Relaxed structures from a DFT study of a Ge vacancy near the interface of pseudomorphic Si0.75Ge0.25 on Si(001)

They can include metastable forms and reference structures, such as a clean host or a free molecule. Learned potentials proposed many of the starting structures, and made any amorphous part.

A periodic cell (Ge59Si420, charge +2), relaxed in HSE06:
479
Lattice="12.174 12.174 0 -12.174 12.174 0 0 0 32.9198" pbc="T T T"
Si -0.613 1.859 0.686
Si 3.038 3.035 0.708
Ge -1.843 5.481 0.721
Si 1.826 6.687 0.709
Si -6.706 7.926 0.702
Si 5.469 7.927 0.706
Ge -3.06 9.135 0.716
Ge 9.123 9.136 0.715
Ge 0.628 10.307 0.689
Si -7.905 11.568 0.712
Si 4.271 11.563 0.715
Si -4.264 12.773 0.691
Si 7.922 12.769 0.691
Si -0.609 14.036 0.7
Si 3.035 15.202 0.708
Si -5.499 16.455 0.699
Si 6.68 16.46 0.684
Ge -1.83 17.649 0.718
Si 1.828 18.856 0.705
Ge 0.629 22.483 0.684
Si -6.067 6.11 2.048
Ge 0.011 0.029 2.079
Si -1.206 3.635 2.102
Si 2.406 4.853 2.057
Si 6.108 6.111 2.054
Si -2.438 7.317 2.135
Si 1.227 8.48 2.112
Si -7.321 9.738 2.08
Si 4.857 9.738 2.089
Si -3.708 10.979 2.091
Si 8.481 10.974 2.098
Ge 0.01 12.199 2.086
Si -8.514 13.393 2.076
Si 3.656 13.387 2.078
Ge -4.871 14.607 2.099
Ge 7.309 14.617 2.079
Si -1.204 15.816 2.12
Si 2.4 17.021 2.055
Si -2.421 19.485 2.122
Si 1.232 20.654 2.101
Ge 4.249 5.5 3.435
Ge 4.251 17.656 3.423
Si -4.259 18.887 3.438
Si -3.01 3.028 3.471
Si 0.601 4.282 3.455
Si -4.287 6.714 3.457
Si -0.6 7.895 3.481
Si -9.135 9.137 3.459
Si 3.039 9.136 3.469
Si -5.517 10.352 3.465
Si 6.673 10.354 3.464
Ge -1.874 11.569 3.499
Ge 10.325 11.569 3.513
Si -10.315 12.801 3.453
Si 1.861 12.781 3.466
Si -6.721 13.956 3.485
Si 5.468 13.965 3.456
Si -3.012 15.202 3.486
Si 0.612 16.461 3.479
Si -0.582 20.07 3.479
Si 3.614 7.32 4.843
Si -4.903 8.535 4.814
Si 7.3 8.517 4.79
Si -1.209 9.711 4.831
Si -9.711 10.987 4.8
Si 2.461 10.975 4.826
Si 6.085 12.176 4.839
Si 3.611 19.483 4.817
Si -1.185 21.866 4.848
Ge 1.209 2.443 4.865
Ge -3.638 4.877 4.852
Si 0.006 6.08 4.857
Si -6.101 12.147 4.868
Si -2.464 13.412 4.9
Si 9.718 13.422 4.896
Ge 1.2 14.602 4.87
Ge -7.3 15.807 4.878
Ge 4.866 15.794 4.872
Ge -3.636 17.058 4.856
Si 0.012 18.276 4.879
Si 1.824 6.684 6.225
Ge -6.749 7.881 6.239
Ge 5.486 7.888 6.208
Ge -3.052 9.073 6.211
Ge 0.611 10.366 6.226
Si -7.964 11.594 6.236
Si 4.257 11.618 6.2
Si -4.307 12.813 6.231
Si 7.883 12.818 6.221
Ge -3.031 21.259 6.21
Ge 0.662 22.557 6.246
Si -0.641 1.837 6.265
Si 3.03 3.063 6.278
Si -1.788 5.463 6.251
Si -0.651 13.993 6.276
Si 3.026 15.213 6.276
Si -5.46 16.433 6.268
Si 6.709 16.417 6.253
Si -1.777 17.64 6.26
Si 1.864 18.881 6.252
Si -0.011 0.038 7.639
Si -1.213 3.652 7.641
Si 2.442 4.884 7.625
Si -2.449 7.242 7.621
Si 1.209 8.496 7.582
Ge 4.879 9.79 7.6
Ge -3.709 10.953 7.609
Ge 8.536 10.983 7.615
Si -0.037 12.189 7.646
Si -8.515 13.416 7.613
Si 3.638 13.395 7.621
Si -4.872 14.619 7.623
Si 7.3 14.615 7.621
Si -1.218 15.82 7.642
Si 2.416 17.039 7.613
Si -6.065 18.239 7.627
Si 6.097 18.221 7.615
Si -2.396 19.441 7.612
Si 1.355 20.731 7.629
Ge -7.503 9.724 7.695
Si 4.259 17.623 8.938
Si 0.628 4.248 8.995
Si 4.281 5.453 8.989
Si -4.265 6.642 8.977
Ge -0.614 7.902 9.004
Ge 3.004 9.144 9.002
Si -5.571 10.322 9.027
Si 6.705 10.369 9.002
Si -1.847 11.554 9.031
Si 10.374 11.581 9.025
Si -10.328 12.777 8.957
Si 1.81 12.795 8.989
Si -6.698 14.035 8.981
Si 5.461 14.046 8.972
Si -3.05 15.205 8.999
Si 9.125 15.204 8.995
Si 0.612 16.432 9.002
Si -4.23 18.842 8.979
Ge -0.527 20.122 9.019
Si -9.766 10.974 10.349
Si 1.261 2.429 10.37
Si -3.683 4.84 10.354
Si 0.036 6.058 10.388
Ge 3.663 7.27 10.409
Ge -4.845 8.501 10.374
Ge 7.317 8.514 10.377
Si -1.222 9.753 10.412
Si 2.37 10.985 10.373
Ge -6.046 12.214 10.378
Ge 6.108 12.22 10.382
Si -2.445 13.384 10.367
Si 9.727 13.389 10.367
Si 1.249 14.62 10.357
Si -7.302 15.825 10.381
Si 4.861 15.836 10.399
Si -3.689 17.021 10.352
Si 0.018 18.241 10.379
Ge 3.681 19.379 10.447
Si -1.223 21.942 10.409
Ge -0.585 1.793 11.742
Ge -1.85 5.505 11.736
Ge -7.93 11.551 11.747
Ge -0.584 13.965 11.747
Ge -1.863 17.685 11.739
Si 0.632 22.481 11.733
Si 3.05 3.052 11.752
Si 1.813 6.668 11.793
Si -6.661 7.91 11.794
Si 5.502 7.875 11.797
Si -3.03 9.163 11.787
Si 9.137 9.163 11.782
Si 0.605 10.34 11.769
Ge 4.215 11.581 11.762
Si -4.212 12.804 11.796
Si 7.95 12.808 11.789
Si 3.038 15.228 11.755
Si -5.486 16.435 11.754
Si 6.692 16.435 11.751
Si 1.774 18.873 11.787
Si -2.476 7.336 13.141
Si 1.239 8.521 13.123
Si -8.578 13.413 13.139
Si -4.85 14.632 13.124
Si 7.321 14.63 13.131
Si 2.467 17.042 13.139
Si -2.481 19.515 13.143
Si 1.237 20.705 13.144
Si 0.035 24.307 13.14
Ge -1.216 3.658 13.181
Si 2.449 4.861 13.152
Ge -7.292 9.717 13.212
Ge 4.881 9.714 13.184
Si -3.64 10.972 13.158
Si 8.531 10.975 13.152
Si 0.011 12.13 13.165
Si 3.61 13.416 13.151
Ge -1.219 15.832 13.173
Si -6.078 18.237 13.16
Si 6.083 18.227 13.155
Si 0.651 4.255 14.524
Si 4.265 5.475 14.527
Si -4.272 6.711 14.521
Ge -0.618 7.945 14.513
Si 10.367 11.545 14.501
Si -1.817 11.556 14.524
Si -10.343 12.737 14.517
Si 1.827 12.747 14.519
Ge -6.694 13.992 14.516
Ge 5.475 14.005 14.528
Si -3.083 15.249 14.541
Si 9.092 15.247 14.539
Si 0.647 16.445 14.512
Si 4.262 17.656 14.532
Si -4.271 18.878 14.531
Ge -0.63 20.119 14.521
Si 3.018 9.104 14.552
Si -5.428 10.361 14.565
Si 6.734 10.36 14.552
Si 3.019 21.277 14.568
Ge 1.232 2.416 15.921
Si -3.668 4.89 15.904
Ge 0.02 6.071 15.932
Si 3.657 7.294 15.906
Si -4.858 8.521 15.911
Si 7.313 8.525 15.905
Si -1.227 9.771 15.928
Si -9.742 10.941 15.911
Si 2.433 10.941 15.902
Si -6.088 12.153 15.929
Si 6.086 12.151 15.925
Ge -2.455 13.397 15.912
Ge 9.728 13.39 15.901
Ge 1.236 14.598 15.912
Si -7.305 15.85 15.916
Si 4.874 15.854 15.925
Si -3.663 17.064 15.909
Ge 0.02 18.246 15.934
Si 3.659 19.467 15.918
Si -1.229 21.95 15.928
Si -0.616 1.825 17.315
Si -1.853 5.467 17.292
Si 1.866 6.701 17.309
Si -6.687 7.918 17.271
Si 5.482 7.918 17.265
Si -3.041 9.13 17.283
Si 9.127 9.132 17.28
Si 0.609 10.358 17.278
Si -7.92 11.555 17.277
Si 4.252 11.554 17.272
Si -4.293 12.771 17.309
Si 7.885 12.765 17.3
Si -0.615 14.009 17.312
Si -9.094 15.223 17.301
Si 3.077 15.23 17.302
Si -5.478 16.444 17.275
Si 6.698 16.451 17.28
Si -1.851 17.639 17.297
Si 1.864 18.874 17.315
Si 0.605 22.532 17.281
Si -6.085 6.096 18.645
Si 6.086 6.095 18.638
Si -2.434 7.305 18.646
Si 1.223 8.532 18.644
Si -7.306 9.735 18.642
Si 4.867 9.735 18.639
Si -8.511 13.385 18.647
Si 3.662 13.385 18.642
Si -4.877 14.617 18.646
Si 7.302 14.614 18.64
Si -2.434 19.481 18.643
Si 1.222 20.706 18.647
Si 0 -0.002 18.658
Si -1.229 3.654 18.658
Si 2.446 4.867 18.661
Si -3.659 10.948 18.653
Si 8.514 10.948 18.653
Si 0.002 12.176 18.651
Si -1.226 15.829 18.663
Si 2.445 17.042 18.666
Si 0.608 4.264 20.008
Si 4.27 5.481 20.014
Si -4.261 6.701 20.009
Si -0.604 7.913 20.002
Si -9.129 9.136 20.01
Si 3.045 9.135 20.009
Si -5.483 10.343 20.012
Si 6.688 10.342 20.009
Si -1.828 11.563 20.007
Si 10.344 11.56 20.011
Si -10.343 12.786 20.008
Si 1.831 12.787 20.006
Si -6.693 14 20.013
Si 5.482 13.999 20.008
Si -3.052 15.215 20.015
Si 9.122 15.213 20.013
Si 0.608 16.439 20.013
Si 4.27 17.656 20.017
Si -4.263 18.874 20.004
Si -0.606 20.087 20.003
Si 1.217 2.437 21.367
Si -3.655 4.871 21.368
Si 0.002 6.09 21.368
Si 3.652 7.308 21.369
Si -4.872 8.521 21.373
Si 7.301 8.52 21.37
Si -1.217 9.737 21.366
Si -9.736 10.961 21.37
Si 2.438 10.961 21.369
Si -6.085 12.173 21.37
Si 6.088 12.173 21.368
Si -2.438 13.387 21.37
Si 9.736 13.387 21.37
Si 1.217 14.61 21.368
Si -7.302 15.827 21.372
Si 4.873 15.825 21.371
Si -3.656 17.047 21.368
Si 0.001 18.265 21.37
Si 3.652 19.482 21.371
Si -1.218 21.91 21.368
Si -0.61 1.826 22.727
Si 3.042 3.047 22.728
Si -1.826 5.479 22.726
Si 1.827 6.698 22.729
Si -6.697 7.914 22.733
Si 5.477 7.914 22.732
Si -3.043 9.13 22.729
Si 9.129 9.129 22.729
Si 0.609 10.35 22.726
Si -7.912 11.569 22.731
Si 4.261 11.569 22.73
Si -4.261 12.779 22.733
Si 7.912 12.779 22.731
Si -0.61 14 22.727
Si 3.043 15.22 22.728
Si -5.477 16.435 22.732
Si 6.697 16.434 22.732
Si -1.827 17.653 22.727
Si 1.826 18.873 22.73
Si 0.608 22.523 22.727
Si -0.002 0.001 24.089
Si -1.218 3.652 24.087
Si 2.434 4.872 24.089
Si -6.088 6.087 24.091
Si 6.086 6.087 24.091
Si -2.435 7.303 24.088
Si 1.216 8.524 24.089
Si -7.304 9.742 24.09
Si 4.869 9.742 24.089
Si -3.651 10.955 24.093
Si 8.522 10.955 24.092
Si -0.002 12.175 24.089
Si -8.523 13.395 24.089
Si 3.65 13.394 24.088
Si -4.869 14.607 24.09
Si 7.305 14.606 24.089
Si -1.218 15.827 24.088
Si 2.433 17.045 24.088
Si -2.436 19.477 24.089
Si 1.216 20.699 24.09
Si -3.043 3.041 25.449
Si 0.608 4.263 25.448
Si 4.26 5.479 25.449
Si -4.26 6.694 25.449
Si -0.61 7.914 25.449
Si -9.131 9.134 25.448
Si 3.042 9.134 25.448
Si -10.349 12.786 25.448
Si 1.824 12.786 25.449
Si -6.697 14.001 25.449
Si 5.477 14 25.448
Si -3.043 15.216 25.45
Si 0.607 16.437 25.449
Si 4.259 17.652 25.448
Si -0.61 20.088 25.45
Si -5.479 10.347 25.451
Si 6.694 10.347 25.45
Si -1.826 11.566 25.452
Si 10.348 11.566 25.452
Si -4.26 18.868 25.45
Si 1.217 2.438 26.809
Si -3.655 4.866 26.809
Si -0.002 6.088 26.81
Si 3.65 7.306 26.806
Si -4.868 8.521 26.809
Si 7.305 8.521 26.808
Si -1.218 9.739 26.811
Si -9.739 10.96 26.807
Si 2.434 10.96 26.808
Si -6.09 12.174 26.809
Si 6.083 12.174 26.809
Si -2.435 13.392 26.814
Si 9.739 13.392 26.813
Si 1.216 14.612 26.811
Si -7.306 15.826 26.809
Si 4.868 15.825 26.807
Si -3.655 17.04 26.81
Si -0.003 18.262 26.811
Si 3.65 19.48 26.805
Si -1.218 21.913 26.811
Si -0.607 1.83 28.172
Si 3.043 3.047 28.17
Si -1.83 5.474 28.168
Si 1.826 6.699 28.168
Si -6.697 7.91 28.163
Si 5.478 7.91 28.164
Si -3.044 9.134 28.172
Si 9.129 9.131 28.172
Si 0.609 10.349 28.169
Si -7.916 11.568 28.171
Si 4.258 11.568 28.171
Si -4.265 12.783 28.17
Si 7.908 12.783 28.169
Si -0.608 14.004 28.174
Si 3.045 15.219 28.17
Si -5.482 16.432 28.172
Si 6.691 16.432 28.169
Si -1.83 17.648 28.17
Si 1.826 18.873 28.167
Si 0.611 22.523 28.167
Si -1.218 3.654 29.537
Si 2.434 4.875 29.53
Si 6.078 6.085 29.529
Si -2.442 7.301 29.524
Si 1.22 8.525 29.529
Si -7.302 9.736 29.521
Si 4.872 9.736 29.521
Si -3.653 10.962 29.533
Si 8.519 10.96 29.53
Si -12.169 12.176 29.526
Si 0.003 12.175 29.53
Si -8.522 13.396 29.532
Si 3.652 13.395 29.535
Si -4.876 14.606 29.534
Si 7.297 14.606 29.532
Si -1.22 15.827 29.539
Si 2.435 17.047 29.526
Si 6.077 18.258 29.525
Si -2.443 19.472 29.527
Si 1.22 20.699 29.528
Si 0.612 4.268 30.894
Si 4.255 5.482 30.898
Si -4.274 6.696 30.88
Si -0.613 7.908 30.877
Si -9.121 9.125 30.887
Si 3.053 9.126 30.887
Si 6.691 10.35 30.887
Si -5.484 10.351 30.887
Si -1.824 11.576 30.89
Si 10.351 11.575 30.882
Si -10.346 12.785 30.891
Si 1.827 12.783 30.894
Si -6.701 14.002 30.901
Si 5.476 14 30.904
Si -3.051 15.213 30.895
Si 9.123 15.214 30.889
Si 0.615 16.438 30.89
Si 4.255 17.653 30.896
Si -4.274 18.868 30.888
Si -0.612 20.081 30.875
Si -3.682 4.867 32.233
Si 0.013 6.102 32.25
Si -4.902 8.515 32.238
Si 7.274 8.516 32.242
Si -1.224 9.735 32.22
Si -9.699 10.962 32.236
Si 2.475 10.96 32.238
Si -3.683 17.036 32.245
Si 0.018 18.271 32.243
Si -1.222 21.91 32.215
Si 1.22 2.439 32.252
Si 3.648 7.306 32.266
Si -6.088 12.172 32.257
Si 6.089 12.168 32.262
Si -2.432 13.397 32.267
Si 9.741 13.393 32.255
Si 1.217 14.611 32.253
Si -7.318 15.829 32.262
Si 4.854 15.828 32.263
Si 3.648 19.477 32.263

A periodic cell (Ge59Si420, charge +1, net moment 1 μB), relaxed in HSE06:
479
Lattice="12.174 12.174 0 -12.174 12.174 0 0 0 32.9198" pbc="T T T"
Si -0.618 1.866 0.682
Si 3.038 3.043 0.702
Ge -1.843 5.484 0.723
Si 1.826 6.691 0.712
Si -6.706 7.927 0.699
Si 5.47 7.929 0.71
Ge -3.06 9.138 0.717
Ge 9.125 9.138 0.717
Ge 0.628 10.311 0.695
Si -7.904 11.572 0.708
Si 4.272 11.564 0.72
Si -4.263 12.777 0.693
Si 7.922 12.77 0.693
Si -0.608 14.039 0.705
Si 3.035 15.2 0.706
Si -5.497 16.458 0.7
Si 6.683 16.459 0.681
Ge -1.829 17.648 0.721
Si 1.828 18.857 0.702
Ge 0.629 22.487 0.682
Si -6.064 6.108 2.042
Ge 0.004 0.036 2.07
Si -1.209 3.639 2.104
Si 2.406 4.856 2.059
Si 6.111 6.114 2.058
Si -2.442 7.318 2.138
Si 1.225 8.483 2.118
Si -7.32 9.741 2.075
Si 4.86 9.739 2.096
Si -3.71 10.982 2.091
Si 8.484 10.978 2.101
Ge 0.01 12.202 2.092
Si -8.511 13.403 2.066
Si 3.657 13.388 2.081
Ge -4.87 14.612 2.103
Ge 7.31 14.618 2.081
Si -1.2 15.818 2.128
Si 2.399 17.018 2.051
Si -2.416 19.487 2.125
Si 1.234 20.656 2.097
Ge 4.25 5.501 3.438
Si -10.318 12.816 3.431
Ge 4.255 17.647 3.408
Si -4.255 18.888 3.441
Si -3.012 3.033 3.477
Si 0.599 4.287 3.456
Si -4.291 6.716 3.458
Si -0.604 7.899 3.486
Si -9.134 9.14 3.453
Si 3.039 9.139 3.474
Si -5.517 10.353 3.461
Si 6.678 10.354 3.47
Ge -1.876 11.571 3.501
Ge 10.327 11.571 3.514
Si 1.862 12.787 3.472
Si -6.72 13.957 3.483
Si 5.469 13.966 3.46
Si -3.011 15.204 3.494
Si 0.615 16.469 3.485
Si -0.579 20.073 3.477
Si 3.618 7.322 4.846
Si -4.917 8.533 4.815
Si 7.312 8.519 4.798
Si -1.22 9.713 4.838
Si -9.718 11.01 4.769
Si 2.459 10.978 4.831
Si 6.086 12.178 4.843
Si 3.621 19.472 4.795
Si -1.169 21.875 4.846
Ge 1.211 2.447 4.862
Ge -3.647 4.88 4.859
Si 0.003 6.083 4.86
Si -6.113 12.146 4.864
Si -2.471 13.41 4.909
Si 9.72 13.424 4.898
Ge 1.201 14.609 4.878
Ge -7.296 15.808 4.88
Ge 4.864 15.794 4.875
Ge -3.624 17.066 4.865
Si 0.033 18.29 4.887
Si 1.825 6.685 6.226
Ge -6.759 7.89 6.23
Ge 5.493 7.89 6.209
Ge -3.067 9.075 6.212
Ge 0.605 10.368 6.228
Si -7.971 11.577 6.215
Si 4.255 11.623 6.204
Si -4.318 12.802 6.232
Si 7.884 12.822 6.226
Si 1.885 18.904 6.249
Ge -3.011 21.26 6.212
Ge 0.682 22.548 6.227
Si -0.636 1.836 6.267
Si 3.032 3.06 6.279
Si -1.792 5.466 6.254
Si -0.655 13.996 6.279
Si 3.024 15.228 6.288
Si -5.453 16.436 6.269
Si 6.697 16.429 6.264
Si -1.761 17.654 6.263
Si -0.003 0.027 7.627
Si -1.212 3.652 7.641
Si 2.453 4.886 7.625
Si -2.464 7.242 7.622
Si 1.205 8.497 7.584
Ge 4.883 9.793 7.601
Ge -3.795 10.924 7.625
Ge 8.545 10.983 7.615
Si -0.064 12.183 7.649
Si -8.511 13.403 7.6
Si 3.63 13.399 7.625
Si -4.872 14.615 7.622
Si 7.291 14.618 7.624
Si -1.21 15.829 7.645
Si 2.435 17.066 7.623
Si -6.035 18.249 7.63
Si 6.063 18.232 7.627
Si -2.311 19.47 7.629
Si 1.614 20.828 7.626
Ge -7.765 9.649 7.675
Si 0.633 4.25 8.993
Si 4.299 5.458 8.985
Si -4.285 6.645 8.975
Ge -0.623 7.902 9.001
Ge 3.004 9.145 9
Si -5.718 10.265 8.991
Si 6.713 10.368 9.002
Si -1.893 11.539 9.021
Si 10.386 11.581 9.023
Si -10.326 12.775 8.951
Si 1.793 12.794 8.988
Si -6.702 14.03 8.976
Si 5.453 14.049 8.981
Si -3.047 15.205 8.995
Si 9.122 15.207 8.995
Si 0.623 16.446 9.001
Si 4.243 17.667 8.994
Si -4.18 18.856 8.972
Ge -0.377 20.166 8.991
Si -3.675 17.026 10.347
Si 1.264 2.429 10.37
Si -3.696 4.842 10.353
Si 0.033 6.059 10.386
Ge 3.667 7.27 10.406
Ge -4.9 8.496 10.372
Ge 7.33 8.512 10.373
Si -1.241 9.75 10.408
Si 2.364 10.986 10.372
Si -9.797 11.052 10.448
Ge -6.067 12.188 10.356
Ge 6.108 12.217 10.378
Si -2.453 13.377 10.361
Si 9.729 13.388 10.364
Si 1.248 14.626 10.355
Si -7.297 15.824 10.376
Si 4.851 15.849 10.391
Si 0.058 18.265 10.38
Ge 3.623 19.529 10.398
Si -1.196 21.937 10.395
Ge -0.586 1.794 11.742
Ge -1.857 5.505 11.73
Ge -0.588 13.963 11.738
Si -5.478 16.437 11.746
Ge -1.841 17.698 11.721
Si 1.814 6.668 11.788
Si -6.693 7.866 11.802
Si 5.509 7.873 11.791
Si -3.061 9.16 11.768
Si 9.156 9.159 11.77
Si 0.594 10.338 11.762
Ge -7.915 11.554 11.782
Ge 4.213 11.58 11.76
Si -4.228 12.789 11.778
Si 7.951 12.806 11.786
Si -9.118 15.226 11.751
Si 3.038 15.23 11.759
Si 6.682 16.432 11.755
Si 1.816 18.852 11.804
Si 0.613 22.48 11.774
Si 2.449 4.861 13.149
Si -2.492 7.337 13.131
Si 1.235 8.521 13.117
Si 8.539 10.971 13.143
Si 3.608 13.416 13.148
Si -4.853 14.624 13.111
Si 7.319 14.628 13.127
Si -2.473 19.514 13.139
Ge -1.22 3.661 13.178
Ge -7.285 9.693 13.216
Ge 4.882 9.712 13.178
Si -3.649 10.967 13.152
Si -12.146 12.144 13.161
Si 0.008 12.129 13.16
Si -8.577 13.422 13.155
Ge -1.213 15.838 13.162
Si 2.459 17.035 13.155
Si -6.075 18.235 13.155
Si 6.083 18.225 13.168
Si 1.242 20.684 13.152
Si 0.65 4.254 14.521
Si 4.267 5.475 14.523
Si -4.274 6.7 14.528
Ge -0.628 7.945 14.501
Si 3.017 9.102 14.545
Si 6.739 10.356 14.544
Si 10.36 11.545 14.511
Si -1.822 11.553 14.515
Si -10.343 12.74 14.529
Si 1.825 12.743 14.516
Ge -6.689 13.996 14.522
Ge 5.475 14.002 14.527
Si -3.081 15.247 14.525
Si 9.09 15.245 14.539
Si 0.648 16.431 14.521
Si 4.262 17.644 14.54
Si -4.266 18.876 14.525
Ge -0.627 20.116 14.525
Si -5.432 10.357 14.567
Si 3.018 21.275 14.573
Ge 1.23 2.42 15.925
Si -3.664 4.887 15.909
Ge 0.015 6.073 15.925
Si 3.657 7.292 15.901
Si -4.857 8.517 15.912
Si 7.315 8.522 15.9
Si -1.23 9.77 15.922
Si -9.741 10.938 15.916
Si 2.432 10.938 15.898
Si 6.088 12.147 15.919
Si -6.087 12.151 15.931
Ge -2.456 13.396 15.904
Ge 9.723 13.392 15.906
Ge 1.231 14.588 15.918
Si 4.874 15.848 15.93
Si -7.304 15.853 15.918
Si -3.662 17.059 15.901
Ge 0.019 18.239 15.935
Si 3.659 19.461 15.92
Si -1.229 21.946 15.932
Si -0.618 1.824 17.318
Si -1.85 5.464 17.294
Si 1.864 6.7 17.303
Si -6.688 7.915 17.272
Si 5.483 7.917 17.26
Si -3.041 9.128 17.282
Si 9.126 9.129 17.281
Si 0.607 10.356 17.273
Si -7.919 11.554 17.279
Si 4.253 11.55 17.267
Si -4.291 12.771 17.306
Si 7.881 12.763 17.302
Si -0.618 14.001 17.314
Si -9.093 15.225 17.302
Si 3.076 15.223 17.304
Si -5.475 16.445 17.274
Si 6.699 16.446 17.282
Si -1.853 17.634 17.295
Si 1.863 18.871 17.316
Si 0.605 22.53 17.285
Si -6.085 6.094 18.646
Si 6.086 6.095 18.636
Si -2.433 7.303 18.646
Si 1.222 8.53 18.64
Si -7.305 9.733 18.643
Si 4.867 9.733 18.635
Si -8.511 13.385 18.648
Si 3.663 13.38 18.642
Si -4.876 14.616 18.645
Si 7.301 14.612 18.643
Si -2.436 19.477 18.642
Si 1.222 20.703 18.648
Si -1.227 3.653 18.662
Si 2.445 4.869 18.659
Si -3.658 10.947 18.652
Si 8.514 10.945 18.654
Si 0 12.169 18.651
Si 12.173 12.171 18.66
Si -1.227 15.824 18.663
Si 2.445 17.038 18.666
Si 0.609 4.263 20.01
Si 4.27 5.482 20.012
Si -4.26 6.699 20.008
Si -0.603 7.911 20.001
Si -9.129 9.134 20.011
Si 3.045 9.134 20.005
Si -5.483 10.342 20.011
Si 6.687 10.341 20.009
Si -1.829 11.559 20.008
Si 10.342 11.559 20.012
Si -10.344 12.786 20.009
Si 1.83 12.783 20.004
Si -6.693 14 20.013
Si 5.481 13.996 20.009
Si -3.052 15.213 20.015
Si 9.122 15.212 20.015
Si 0.607 16.436 20.012
Si 4.27 17.654 20.017
Si -4.263 18.872 20.004
Si -0.608 20.084 20.003
Si 1.218 2.436 21.369
Si -3.655 4.87 21.368
Si 0.002 6.089 21.368
Si 3.652 7.308 21.368
Si -4.872 8.52 21.373
Si 7.3 8.519 21.37
Si -1.217 9.734 21.367
Si -9.736 10.96 21.371
Si 2.438 10.959 21.367
Si -6.084 12.172 21.37
Si 6.088 12.171 21.369
Si -2.438 13.386 21.37
Si 9.736 13.386 21.372
Si 1.217 14.607 21.367
Si -7.303 15.827 21.371
Si 4.873 15.824 21.371
Si -3.657 17.045 21.367
Si 0 18.263 21.369
Si 3.652 19.481 21.372
Si -1.219 21.908 21.369
Si -0.61 1.825 22.728
Si 3.043 3.047 22.729
Si -1.826 5.478 22.726
Si 1.827 6.698 22.729
Si -6.697 7.913 22.733
Si 5.476 7.913 22.731
Si -3.043 9.129 22.73
Si 9.128 9.128 22.73
Si 0.609 10.348 22.726
Si -7.911 11.568 22.731
Si 4.261 11.567 22.729
Si -4.26 12.778 22.733
Si 7.912 12.777 22.732
Si -0.61 13.998 22.727
Si 3.042 15.219 22.728
Si -5.478 16.435 22.732
Si 6.697 16.433 22.732
Si -1.828 17.652 22.727
Si 1.825 18.872 22.73
Si 0.608 22.522 22.727
Si -0.002 0 24.089
Si -1.218 3.652 24.088
Si 2.434 4.872 24.089
Si -6.088 6.086 24.091
Si 6.085 6.087 24.091
Si -2.435 7.302 24.089
Si 1.217 8.524 24.089
Si -7.304 9.741 24.09
Si 4.869 9.741 24.089
Si -3.651 10.954 24.093
Si 8.522 10.954 24.092
Si -0.001 12.174 24.088
Si -8.522 13.395 24.089
Si 3.65 13.393 24.088
Si -4.869 14.607 24.09
Si 7.305 14.606 24.09
Si -1.218 15.826 24.087
Si 2.433 17.044 24.088
Si -2.436 19.476 24.089
Si 1.216 20.698 24.09
Si -3.044 3.042 25.449
Si 0.608 4.264 25.449
Si 4.259 5.479 25.45
Si -4.26 6.694 25.45
Si -0.61 7.914 25.449
Si -9.131 9.134 25.448
Si 3.042 9.134 25.449
Si -10.349 12.786 25.448
Si 1.824 12.785 25.449
Si -6.696 14.001 25.45
Si 5.477 13.999 25.448
Si -3.043 15.216 25.45
Si 0.607 16.436 25.449
Si 4.259 17.652 25.448
Si -4.261 18.868 25.45
Si -0.611 20.087 25.45
Si -5.479 10.347 25.451
Si 6.694 10.347 25.45
Si -1.825 11.566 25.452
Si 10.347 11.566 25.452
Si 1.217 2.439 26.809
Si -3.655 4.866 26.809
Si -0.002 6.089 26.811
Si 3.651 7.307 26.807
Si -4.867 8.521 26.809
Si 7.305 8.521 26.808
Si -1.217 9.74 26.811
Si -9.739 10.961 26.808
Si 2.434 10.96 26.809
Si -6.089 12.175 26.81
Si 6.083 12.174 26.809
Si -2.434 13.393 26.814
Si 9.739 13.393 26.813
Si 1.216 14.611 26.811
Si -7.305 15.827 26.809
Si 4.867 15.825 26.806
Si -3.655 17.04 26.81
Si -0.003 18.261 26.811
Si 3.65 19.48 26.805
Si -1.218 21.913 26.812
Si -0.607 1.832 28.171
Si 3.043 3.049 28.171
Si -1.83 5.476 28.168
Si 1.826 6.701 28.169
Si -6.696 7.911 28.163
Si 5.479 7.912 28.165
Si -3.043 9.135 28.172
Si 9.128 9.132 28.172
Si 0.61 10.35 28.169
Si -7.916 11.569 28.171
Si 4.258 11.567 28.172
Si -4.264 12.785 28.171
Si 7.908 12.783 28.169
Si -0.608 14.004 28.175
Si 3.045 15.218 28.17
Si -5.482 16.434 28.172
Si 6.69 16.432 28.168
Si -1.831 17.648 28.17
Si 1.826 18.873 28.167
Si 0.61 22.524 28.167
Si 0.004 0.004 29.526
Si -1.218 3.656 29.536
Si 2.435 4.878 29.53
Si 6.079 6.087 29.529
Si -2.441 7.303 29.524
Si 1.22 8.527 29.531
Si -7.302 9.737 29.52
Si 4.872 9.737 29.524
Si -3.652 10.964 29.534
Si 8.519 10.961 29.531
Si 0.003 12.175 29.53
Si -8.522 13.399 29.532
Si 3.652 13.395 29.536
Si -4.875 14.608 29.534
Si 7.296 14.607 29.531
Si -1.22 15.827 29.539
Si 2.435 17.047 29.526
Si 6.077 18.258 29.525
Si -2.443 19.473 29.527
Si 1.22 20.699 29.527
Si 0.611 4.272 30.893
Si 4.255 5.486 30.898
Si -4.273 6.698 30.879
Si -0.613 7.911 30.879
Si -9.12 9.127 30.886
Si 3.054 9.127 30.89
Si -5.483 10.353 30.886
Si 6.691 10.35 30.89
Si -1.823 11.579 30.893
Si 10.35 11.576 30.882
Si -10.347 12.788 30.89
Si 1.827 12.782 30.895
Si -6.7 14.006 30.901
Si 5.475 13.999 30.904
Si -3.05 15.215 30.896
Si 9.122 15.216 30.886
Si 0.615 16.438 30.89
Si 4.255 17.653 30.895
Si -4.273 18.869 30.89
Si -0.612 20.081 30.875
Si -3.68 4.868 32.231
Si -4.901 8.517 32.237
Si 7.275 8.517 32.245
Si -1.223 9.737 32.224
Si -9.699 10.965 32.233
Si 2.475 10.961 32.243
Si -3.681 17.038 32.246
Si 0.017 18.271 32.243
Si -1.222 21.911 32.215
Si 1.219 2.443 32.251
Si 0.013 6.104 32.252
Si 3.648 7.308 32.27
Si -6.087 12.176 32.256
Si 6.09 12.169 32.264
Si -2.431 13.399 32.269
Si 9.738 13.396 32.252
Si 1.216 14.61 32.253
Si -7.315 15.835 32.261
Si 4.854 15.828 32.262
Si 3.648 19.478 32.261
